Relaxed structures from a DFT study of these cases:
- a parallel bilayer of MoS2 in AbA BcB stacking; under a vertical pressure of 2 GPa, sites lettered from the bottom, anions in capitals
- a parallel bilayer of MoS2 midway between AbA BcB and AbA CaC stacking; under a vertical pressure of 2 GPa, sites lettered from the bottom, anions in capitals
- a parallel bilayer of MoS2 in AbA AbA stacking; under a vertical pressure of 2 GPa, sites lettered from the bottom, anions in capitals
- a parallel bilayer of MoS2 sliding from AbA BcB to AbA CaC stacking; under a vertical pressure of 2 GPa, sites lettered from the bottom, anions in capitals
- a parallel bilayer of MoS2 with its upper layer shifted 1/6 of the cell's long diagonal from AbA AbA stacking; under a vertical pressure of 2 GPa, sites lettered from the bottom, anions in capitals
- a parallel bilayer of MoS2 with its upper layer shifted 5/12 of the cell's long diagonal from AbA AbA stacking; under a vertical pressure of 2 GPa, sites lettered from the bottom, anions in capitals

They can include metastable forms, forms that only their symmetry keeps from distorting, and reference structures, such as a clean host or a free molecule. Many lattices were held, and may come from another functional.

A free-standing sheet (2 Mo and 4 S atoms), relaxed in r2SCAN+rVV10 under a vertical pressure of 2 GPa:
6
Lattice="2.7463 -1.5856 0 2.7463 1.5856 0 0 0 24" pbc="T T F"
S 0 0 7.161
Mo 1.831 0 8.714
S 0 0 10.268
S 0 0 13.732
Mo 1.831 0 15.286
S 0 0 16.839

A free-standing sheet (2 Mo and 4 S atoms), relaxed in r2SCAN+rVV10 with the layers' lateral shift held under a vertical pressure of 2 GPa:
6
Lattice="2.7463 -1.5856 0 2.7463 1.5856 0 0 0 24" pbc="T T F"
S 0.005 0 7.279
Mo 1.832 0 8.832
S 5.487 0 10.386
S 0.921 0 13.614
Mo 2.746 0 15.168
S 0.911 0 16.721

A free-standing sheet (2 Mo and 4 S atoms), relaxed in r2SCAN+rVV10 under a vertical pressure of 2 GPa:
6
Lattice="2.7463 -1.5856 0 2.7463 1.5856 0 0 0 24" pbc="T T F"
S 0 0 7.442
Mo 1.831 0 8.994
S 0 0 10.549
S 1.831 0 13.452
Mo 3.662 0 15.005
S 1.831 0 16.558

A free-standing sheet (2 Mo and 4 S atoms), relaxed in r2SCAN+rVV10 with the layers' lateral shift held under a vertical pressure of 2 GPa:
6
Lattice="2.7463 -1.5856 0 2.7463 1.5856 0 0 0 24" pbc="T T F"
S 5.491 0 7.414
Mo 1.831 0 8.967
S 0.002 0 10.521
S 2.287 0 13.479
Mo 4.12 0 15.032
S 2.29 0 16.586

A free-standing sheet (2 Mo and 4 S atoms), relaxed in r2SCAN+rVV10 with the layers' lateral shift held under a vertical pressure of 2 GPa:
6
Lattice="2.7463 -1.5856 0 2.7463 1.5856 0 0 0 24" pbc="T T F"
S 0 0 7.393
Mo 1.831 0 8.946
S 0 0 10.5
S 2.747 0 13.5
Mo 4.577 0 15.054
S 2.746 0 16.607

A free-standing sheet (2 Mo and 4 S atoms), relaxed in rev-vdW-DF2 under a vertical pressure of 2 GPa:
6
Lattice="2.7394 -1.5816 0 2.7394 1.5816 0 0 0 24" pbc="T T F"
S 0 0 7.162
Mo 1.826 0 8.727
S 0 0 10.295
S 0 0 13.705
Mo 1.826 0 15.273
S 0 0 16.838

A free-standing sheet (2 Mo and 4 S atoms), relaxed in rev-vdW-DF2 with the layers' lateral shift held under a vertical pressure of 2 GPa:
6
Lattice="2.7394 -1.5816 0 2.7394 1.5816 0 0 0 24" pbc="T T F"
S 0.005 0 7.282
Mo 1.827 0 8.847
S 5.473 0 10.414
S 0.918 0 13.586
Mo 2.739 0 15.153
S 0.909 0 16.718

A free-standing sheet (2 Mo and 4 S atoms), relaxed in rev-vdW-DF2 under a vertical pressure of 2 GPa:
6
Lattice="2.7394 -1.5816 0 2.7394 1.5816 0 0 0 24" pbc="T T F"
S 0 0 7.456
Mo 1.826 0 9.021
S 0 0 10.589
S 1.826 0 13.412
Mo 3.653 0 14.978
S 1.826 0 16.544

A free-standing sheet (2 Mo and 4 S atoms), relaxed in rev-vdW-DF2 with the layers' lateral shift held under a vertical pressure of 2 GPa:
6
Lattice="2.7394 -1.5816 0 2.7394 1.5816 0 0 0 24" pbc="T T F"
S 5.476 0 7.425
Mo 1.826 0 8.99
S 0.003 0 10.557
S 2.281 0 13.443
Mo 4.109 0 15.009
S 2.284 0 16.575

A free-standing sheet (2 Mo and 4 S atoms), relaxed in rev-vdW-DF2 with the layers' lateral shift held under a vertical pressure of 2 GPa:
6
Lattice="2.7394 -1.5816 0 2.7394 1.5816 0 0 0 24" pbc="T T F"
S 5.478 0 7.402
Mo 1.826 0 8.967
S 0 0 10.534
S 2.74 0 13.466
Mo 4.566 0 15.033
S 2.739 0 16.598

A free-standing sheet (2 Mo and 4 S atoms), relaxed in optB86b-vdW under a vertical pressure of 2 GPa:
6
Lattice="2.7376 -1.5805 0 2.7376 1.5805 0 0 0 24" pbc="T T F"
S 0 0 7.159
Mo 1.825 0 8.724
S 0 0 10.292
S 0 0 13.708
Mo 1.825 0 15.276
S 0 0 16.841

A free-standing sheet (2 Mo and 4 S atoms), relaxed in optB86b-vdW with the layers' lateral shift held under a vertical pressure of 2 GPa:
6
Lattice="2.7376 -1.5805 0 2.7376 1.5805 0 0 0 24" pbc="T T F"
S 0.005 0 7.276
Mo 1.826 0 8.842
S 5.47 0 10.409
S 0.918 0 13.591
Mo 2.737 0 15.158
S 0.908 0 16.724

A free-standing sheet (2 Mo and 4 S atoms), relaxed in optB86b-vdW under a vertical pressure of 2 GPa:
6
Lattice="2.7376 -1.5805 0 2.7376 1.5805 0 0 0 24" pbc="T T F"
S 0 0 7.449
Mo 1.825 0 9.015
S 0 0 10.583
S 1.825 0 13.418
Mo 3.65 0 14.985
S 1.825 0 16.551

A free-standing sheet (2 Mo and 4 S atoms), relaxed in optB86b-vdW with the layers' lateral shift held under a vertical pressure of 2 GPa:
6
Lattice="2.7376 -1.5805 0 2.7376 1.5805 0 0 0 24" pbc="T T F"
S 5.473 0 7.419
Mo 1.825 0 8.984
S 0.002 0 10.552
S 2.279 0 13.449
Mo 4.107 0 15.016
S 2.283 0 16.582

A free-standing sheet (2 Mo and 4 S atoms), relaxed in optB86b-vdW with the layers' lateral shift held under a vertical pressure of 2 GPa:
6
Lattice="2.7376 -1.5805 0 2.7376 1.5805 0 0 0 24" pbc="T T F"
S 5.475 0 7.395
Mo 1.825 0 8.961
S 0 0 10.528
S 2.738 0 13.472
Mo 4.563 0 15.039
S 2.737 0 16.605

A free-standing sheet (2 Mo and 4 S atoms), relaxed in LDA under a vertical pressure of 2 GPa:
6
Lattice="2.7023 -1.5602 0 2.7023 1.5602 0 0 0 24" pbc="T T F"
S 0 0 7.201
Mo 1.802 0 8.753
S 0 0 10.306
S 0 0 13.694
Mo 1.802 0 15.247
S 0 0 16.799

A free-standing sheet (2 Mo and 4 S atoms), relaxed in LDA with the layers' lateral shift held under a vertical pressure of 2 GPa:
6
Lattice="2.7023 -1.5602 0 2.7023 1.5602 0 0 0 24" pbc="T T F"
S 0.005 0 7.335
Mo 1.802 0 8.886
S 5.399 0 10.44
S 0.906 0 13.56
Mo 2.702 0 15.113
S 0.897 0 16.665

A free-standing sheet (2 Mo and 4 S atoms), relaxed in LDA under a vertical pressure of 2 GPa:
6
Lattice="2.7023 -1.5602 0 2.7023 1.5602 0 0 0 24" pbc="T T F"
S 0 0 7.54
Mo 1.802 0 9.091
S 0 0 10.646
S 1.802 0 13.355
Mo 3.603 0 14.908
S 1.802 0 16.46

A free-standing sheet (2 Mo and 4 S atoms), relaxed in LDA with the layers' lateral shift held under a vertical pressure of 2 GPa:
6
Lattice="2.7023 -1.5602 0 2.7023 1.5602 0 0 0 24" pbc="T T F"
S 5.402 0 7.505
Mo 1.801 0 9.056
S 0.003 0 10.611
S 2.25 0 13.39
Mo 4.054 0 14.943
S 2.254 0 16.495

A free-standing sheet (2 Mo and 4 S atoms), relaxed in LDA with the layers' lateral shift held under a vertical pressure of 2 GPa:
6
Lattice="2.7023 -1.5602 0 2.7023 1.5602 0 0 0 24" pbc="T T F"
S 5.404 0 7.477
Mo 1.802 0 9.028
S 0.001 0 10.582
S 2.703 0 13.418
Mo 4.504 0 14.972
S 2.702 0 16.523

A free-standing sheet (2 Mo and 4 S atoms), relaxed in r2SCAN+rVV10 with the layers' lateral shift held under a vertical pressure of 2 GPa:
6
Lattice="2.7463 -1.5856 0 2.7463 1.5856 0 0 0 24" pbc="T T F"
S 2.746 1.581 7.344
Mo 1.831 -0.001 8.897
S 2.746 -1.58 10.451
S 2.746 0.391 13.549
Mo 4.577 0.397 15.103
S 2.746 0.401 16.656
